Relaxed structures from a DFT study of an adatom of H on free-standing monolayer 1T-PtS2

They can include metastable forms and reference structures, such as a clean host or a free molecule. Learned potentials proposed many of the starting structures, and made any amorphous part.

A slab (HPt25S50, net moment 1 μB), relaxed in HSE06:
76
Lattice="17.6268 0 0 -8.8134 15.2653 0 0 0 18" pbc="T T F"
S 12.298 1.03 7.539
S 15.723 1.099 7.469
S 14.071 4.101 7.539
S 8.789 1.026 7.585
S 0.022 4.057 7.593
S 3.525 4.052 7.649
S 7.021 4.07 7.622
S 10.539 4.093 7.569
S -1.76 7.127 7.584
S 1.776 7.117 7.607
S 5.287 7.125 7.625
S 12.32 7.142 7.586
S 8.8 7.15 7.622
S -3.519 10.189 7.64
S 0.009 10.172 7.606
S 3.539 10.169 7.607
S 7.067 10.187 7.649
S -1.769 13.219 7.64
S 1.761 13.226 7.584
S 5.312 13.218 7.593
S 1.806 0.953 7.74
S 5.231 0.995 7.683
S 10.568 10.238 7.683
S 8.891 13.226 7.74
S -5.267 13.218 7.756
Pt 10.568 0.005 8.796
Pt 14.069 0.023 8.765
Pt 17.549 0.045 8.8
Pt 8.802 3.058 8.819
Pt 12.315 3.067 8.768
Pt 15.828 3.07 8.765
Pt 0.001 6.099 8.813
Pt 3.525 6.102 8.849
Pt 7.046 6.109 8.847
Pt 10.566 6.114 8.819
Pt 14.093 6.111 8.796
Pt -1.748 9.148 8.834
Pt 1.772 9.154 8.829
Pt 5.292 9.162 8.849
Pt 0.017 12.206 8.834
Pt 3.533 12.215 8.813
Pt 1.758 3.04 8.872
Pt 5.281 3.048 8.879
Pt -5.279 9.152 8.852
Pt 8.814 9.168 8.879
Pt -3.488 12.191 8.916
Pt 7.06 12.223 8.872
Pt -1.751 15.262 8.852
Pt -7.003 12.19 9.008
Pt -5.245 15.236 9.007
S 10.577 2.041 10.016
S -0.07 2.055 10.027
S 14.068 2.055 9.985
S -1.776 5.087 10.019
S 12.334 5.085 10.016
S 0.009 8.126 10.047
S 1.781 11.195 10.046
S 3.521 14.26 10.019
S 6.998 14.299 10.027
S 7.069 2.033 10.077
S 3.524 2.059 10.147
S 1.747 5.095 10.063
S 5.291 5.092 10.081
S 8.817 5.087 10.054
S -3.514 8.122 10.05
S 3.525 8.142 10.065
S 7.049 8.138 10.08
S 10.588 8.128 10.077
S -1.709 11.164 10.09
S 5.275 11.205 10.063
S 8.792 11.185 10.147
S 0.022 14.248 10.05
S -5.218 11.118 10.159
S -3.424 14.226 10.159
S -6.595 13.984 10.531
H -7.781 14.669 10.492

A slab (HPt25S50, net moment 1 μB), relaxed in HSE06:
76
Lattice="17.6268 0 0 -8.8134 15.2653 0 0 0 18" pbc="T T F"
S 7.051 9.991 7.112
S 3.519 4.027 7.241
S 7.051 4.012 7.224
S 10.584 4.027 7.24
S 1.759 7.103 7.236
S 5.278 7.062 7.194
S 8.824 7.062 7.194
S 12.343 7.103 7.235
S 3.526 10.179 7.237
S 10.576 10.179 7.237
S 1.723 0.967 7.318
S 5.276 0.977 7.27
S 8.826 0.977 7.269
S 12.38 0.967 7.317
S -0.01 4.05 7.284
S 14.113 4.05 7.284
S -1.762 7.112 7.255
S -3.524 10.17 7.254
S 0 10.17 7.254
S -5.298 13.219 7.287
S -1.762 13.209 7.271
S 1.774 13.219 7.287
S 5.318 13.268 7.35
S 15.865 1.02 7.37
S 8.785 13.268 7.35
Pt 7.051 6.062 8.424
Pt 5.293 9.106 8.413
Pt 8.81 9.106 8.413
Pt 7.051 12.117 8.432
Pt 1.766 3.042 8.5
Pt 5.287 3.022 8.471
Pt 8.815 3.022 8.471
Pt 12.337 3.042 8.499
Pt -1.762 3.068 8.548
Pt 0.003 6.101 8.483
Pt 3.526 6.078 8.451
Pt 10.577 6.078 8.451
Pt 14.1 6.101 8.482
Pt -1.762 9.148 8.477
Pt 1.769 9.144 8.461
Pt 12.333 9.144 8.461
Pt -3.529 12.193 8.494
Pt 0.005 12.193 8.494
Pt 3.54 12.194 8.504
Pt 10.562 12.194 8.504
Pt -5.294 15.241 8.519
Pt -1.762 15.24 8.494
Pt 1.77 15.241 8.518
Pt -0.003 0.024 8.617
Pt 14.105 0.024 8.617
S 7.051 8.091 9.636
S 3.531 2.028 9.724
S 7.051 2.018 9.705
S 10.571 2.028 9.724
S -1.762 5.119 9.733
S 1.772 5.084 9.702
S 5.293 5.067 9.671
S 8.809 5.067 9.671
S 12.331 5.084 9.702
S -3.534 8.135 9.695
S 0.009 8.135 9.695
S 3.535 8.116 9.669
S 10.567 8.116 9.669
S 5.315 11.12 9.661
S 8.788 11.12 9.661
S -5.293 11.161 9.706
S -1.762 11.174 9.711
S 1.769 11.161 9.705
S -3.523 14.227 9.725
S -0.002 14.227 9.724
S 0.022 2.089 9.787
S 14.08 2.089 9.786
S -7.038 14.215 9.774
S 3.513 14.215 9.773
S 7.051 14.536 10.044
H 15.865 0.335 10.888

A slab (HPt25S50, charge -1), relaxed in HSE06:
76
Lattice="17.6268 0 0 -8.8134 15.2653 0 0 0 18" pbc="T T F"
S 11.962 1.236 7.056
S 8.746 1.035 7.316
S 10.528 4.122 7.316
S 14.125 4.055 7.345
S 1.789 13.218 7.345
S 5.265 1.027 7.389
S 0.023 4.053 7.418
S 3.507 4.068 7.422
S 7.006 4.097 7.369
S -1.738 7.112 7.37
S 1.775 7.117 7.407
S 5.282 7.141 7.422
S 8.794 7.14 7.388
S 12.337 7.126 7.368
S -3.512 10.17 7.38
S 0.023 10.162 7.371
S 3.553 10.166 7.418
S 10.585 10.182 7.435
S -5.288 13.221 7.435
S -1.765 13.231 7.368
S 15.931 0.939 7.491
S 1.733 0.994 7.469
S 7.057 10.215 7.47
S 5.39 13.212 7.491
S 8.848 13.21 7.53
Pt 10.544 0.029 8.501
Pt 14.091 0.006 8.55
Pt 8.793 3.065 8.549
Pt 12.298 3.067 8.501
Pt 7.044 0.001 8.593
Pt 15.859 3.026 8.616
Pt 5.281 3.055 8.624
Pt 0.004 6.096 8.622
Pt 3.525 6.107 8.644
Pt 7.046 6.111 8.624
Pt 10.572 6.112 8.592
Pt 14.109 6.09 8.576
Pt -5.266 9.145 8.619
Pt -1.745 9.149 8.596
Pt 1.774 9.161 8.622
Pt -3.501 12.201 8.619
Pt 0.017 12.214 8.576
Pt 3.546 12.231 8.616
Pt 1.761 3.044 8.667
Pt 8.831 9.147 8.656
Pt 5.295 9.166 8.667
Pt -7.008 12.188 8.704
Pt -5.268 15.257 8.656
Pt 7.104 12.184 8.77
Pt -8.762 15.234 8.77
S 10.559 2.045 9.722
S 14.023 2.014 9.719
S 3.505 14.327 9.719
S 7.062 2.034 9.811
S -1.779 5.083 9.82
S 8.821 5.08 9.811
S 12.348 5.086 9.801
S -3.503 8.12 9.818
S 0.002 8.141 9.837
S -1.733 11.186 9.818
S 1.76 11.211 9.82
S 0.007 14.242 9.801
S 3.544 2.027 9.88
S -0.011 2.051 9.907
S 1.761 5.09 9.868
S 5.294 5.085 9.861
S 3.523 8.142 9.868
S 7.067 8.13 9.88
S 10.605 8.133 9.858
S -5.225 11.158 9.878
S 5.27 11.197 9.907
S -3.503 14.227 9.859
S 8.887 11.13 9.951
S -6.958 14.216 9.951
S 7.343 14.079 10.201
H 8.34 13.504 10.944

A slab (HPt25S50, charge +1), relaxed in rev-vdW-DF2:
76
Lattice="17.756 0 0 -8.878 15.3771 0 0 0 18" pbc="T T F"
S 1.753 1.011 7.146
S 5.321 1.018 7.104
S 8.884 1.018 7.104
S 12.452 1.012 7.144
S -0.009 4.102 7.135
S 3.543 4.099 7.103
S 7.102 4.1 7.088
S 10.662 4.099 7.103
S 14.214 4.102 7.134
S -1.776 7.179 7.138
S 1.767 7.181 7.123
S 5.324 7.185 7.103
S 8.881 7.185 7.104
S 12.437 7.181 7.123
S -3.549 10.251 7.14
S -0.002 10.25 7.139
S 3.546 10.259 7.135
S 7.103 10.279 7.146
S 10.66 10.26 7.137
S -5.331 13.318 7.138
S -1.776 13.317 7.124
S 1.779 13.318 7.136
S 15.981 1.036 7.15
S 5.318 13.32 7.152
S 8.888 13.321 7.153
Pt 5.329 3.077 8.34
Pt 8.876 3.077 8.34
Pt 7.102 6.148 8.34
Pt 0.036 0.021 8.414
Pt 3.561 0.003 8.368
Pt 7.102 0.001 8.353
Pt 10.644 0.003 8.367
Pt 14.169 0.021 8.412
Pt -1.776 3.086 8.395
Pt 1.783 3.082 8.366
Pt 12.422 3.082 8.366
Pt -3.552 6.154 8.378
Pt 0.001 6.154 8.378
Pt 3.552 6.15 8.351
Pt 10.653 6.151 8.352
Pt -5.325 9.224 8.38
Pt -1.775 9.226 8.385
Pt 1.774 9.224 8.378
Pt 5.324 9.217 8.367
Pt 8.881 9.217 8.367
Pt -7.094 12.297 8.399
Pt -3.548 12.301 8.38
Pt -0.003 12.301 8.379
Pt 3.543 12.297 8.397
Pt 7.102 12.26 8.416
S 7.102 14.352 9.539
S 0.016 2.075 9.645
S 3.566 2.059 9.605
S 7.102 2.058 9.586
S 10.639 2.059 9.604
S 14.188 2.074 9.643
S -1.776 5.133 9.63
S 1.788 5.124 9.606
S 5.333 5.122 9.586
S 8.872 5.122 9.586
S 12.417 5.124 9.606
S -3.554 8.199 9.626
S 0.004 8.199 9.626
S 3.559 8.191 9.606
S 7.102 8.183 9.605
S 10.646 8.19 9.607
S 5.313 11.249 9.646
S 8.891 11.249 9.648
S -5.32 11.272 9.633
S -1.775 11.28 9.627
S 1.769 11.273 9.631
S -7.073 14.355 9.647
S -3.546 14.364 9.608
S -0.005 14.364 9.607
S 3.523 14.355 9.644
H 7.101 14.355 10.912

A slab (HPt25S50, net moment 1 μB), relaxed in rev-vdW-DF2:
76
Lattice="17.756 0 0 -8.878 15.3771 0 0 0 18" pbc="T T F"
S 12.299 1.1 7.107
S 5.309 1.028 7.226
S 8.844 1.034 7.183
S 7.076 4.116 7.211
S 10.629 4.126 7.183
S 14.227 4.086 7.221
S -1.762 7.168 7.238
S 8.867 7.19 7.227
S 12.434 7.177 7.223
S -3.542 10.246 7.241
S 0.013 10.243 7.238
S -1.774 13.322 7.222
S 1.8 13.315 7.221
S 1.732 1.003 7.301
S 16.015 0.968 7.329
S 0.006 4.085 7.268
S 3.533 4.097 7.252
S 1.779 7.174 7.252
S 5.321 7.194 7.252
S 3.568 10.254 7.268
S 7.1 10.3 7.301
S 10.662 10.259 7.27
S -5.329 13.316 7.27
S 5.393 13.325 7.329
S 8.899 13.315 7.354
Pt 10.638 0.016 8.422
Pt 14.149 0.032 8.435
Pt 8.864 3.084 8.434
Pt 12.408 3.081 8.423
Pt 7.099 0.001 8.459
Pt 1.773 3.069 8.52
Pt 5.322 3.077 8.477
Pt 15.98 3.06 8.507
Pt -3.546 6.14 8.466
Pt 0.003 6.145 8.496
Pt 3.551 6.151 8.496
Pt 7.098 6.155 8.477
Pt 10.651 6.153 8.459
Pt -5.312 9.215 8.489
Pt -1.765 9.22 8.482
Pt 1.782 9.227 8.496
Pt 5.331 9.231 8.52
Pt 8.887 9.219 8.505
Pt -3.534 12.295 8.489
Pt 0.011 12.303 8.466
Pt 3.564 12.31 8.507
Pt -5.315 15.373 8.505
Pt -7.071 12.284 8.553
Pt 7.141 12.284 8.618
Pt -8.843 15.353 8.618
S 3.567 2.047 9.748
S 14.156 2.044 9.69
S 7.108 2.053 9.699
S 10.634 2.061 9.667
S -1.785 5.124 9.729
S 1.781 5.126 9.746
S 5.333 5.122 9.729
S 8.879 5.12 9.699
S 12.426 5.114 9.696
S -3.54 8.184 9.721
S 0.004 8.199 9.735
S 3.554 8.197 9.746
S 7.113 8.189 9.748
S 10.666 8.184 9.729
S -1.755 11.275 9.721
S 1.772 11.285 9.729
S -3.53 14.35 9.729
S 0.009 14.361 9.695
S 3.532 14.397 9.689
S -0.001 2.067 9.796
S 8.931 11.223 9.812
S -5.282 11.251 9.759
S 5.311 11.269 9.796
S -7.029 14.333 9.812
S 7.359 14.204 10.063
H 8.315 13.651 10.893

A slab (HPt25S50, charge -1), relaxed in rev-vdW-DF2:
76
Lattice="17.756 0 0 -8.878 15.3771 0 0 0 18" pbc="T T F"
S 15.746 1.161 7.428
S 8.863 1.046 7.614
S 12.37 1.044 7.567
S 0.022 4.081 7.636
S 10.607 4.127 7.61
S 14.159 4.142 7.568
S -1.773 7.174 7.619
S 1.795 7.162 7.641
S 12.403 7.178 7.614
S 0.017 10.241 7.632
S 3.573 10.242 7.641
S 1.779 13.326 7.619
S 5.354 13.317 7.636
S 5.292 1.017 7.706
S 3.551 4.072 7.699
S 7.071 4.104 7.673
S 5.33 7.174 7.673
S 8.859 7.201 7.673
S -3.54 10.251 7.669
S 7.127 10.266 7.699
S 10.643 10.286 7.705
S -1.769 13.318 7.669
S 1.802 0.935 7.818
S -5.287 13.304 7.775
S 8.969 13.349 7.818
Pt 14.162 0.025 8.816
Pt 12.4 3.092 8.82
Pt 15.937 3.1 8.816
Pt 10.639 0.006 8.853
Pt 17.652 0.06 8.901
Pt 1.765 3.051 8.942
Pt 5.319 3.065 8.947
Pt 8.864 3.082 8.884
Pt 0.003 6.139 8.869
Pt 3.551 6.141 8.912
Pt 7.096 6.155 8.921
Pt 10.641 6.16 8.884
Pt 14.193 6.161 8.853
Pt -5.311 9.213 8.905
Pt -1.755 9.211 8.884
Pt 1.79 9.218 8.881
Pt 5.335 9.231 8.912
Pt 8.883 9.238 8.947
Pt 0.023 12.291 8.884
Pt 3.562 12.305 8.869
Pt 7.118 12.323 8.942
Pt -1.756 15.37 8.905
Pt -3.502 12.273 8.96
Pt -7.029 12.27 9.052
Pt -5.263 15.33 9.052
S 14.167 2.072 10.044
S -0.102 2.088 10.106
S 10.652 2.053 10.094
S -1.788 5.134 10.102
S 1.758 5.13 10.143
S 8.88 5.125 10.148
S 12.426 5.126 10.094
S -3.528 8.188 10.133
S 0.015 8.186 10.12
S 3.551 8.201 10.144
S 1.796 11.271 10.12
S 5.314 11.289 10.143
S 0.023 14.339 10.133
S 3.538 14.358 10.102
S 7.018 14.421 10.106
H -7.913 14.82 10.088
S 7.121 2.037 10.158
S 3.55 2.051 10.225
S 5.324 5.128 10.174
S 7.099 8.202 10.174
S 10.674 8.192 10.158
S -5.238 11.206 10.229
S -1.711 11.24 10.16
S 8.877 11.277 10.225
S -3.446 14.311 10.229
S -6.59 14.056 10.572
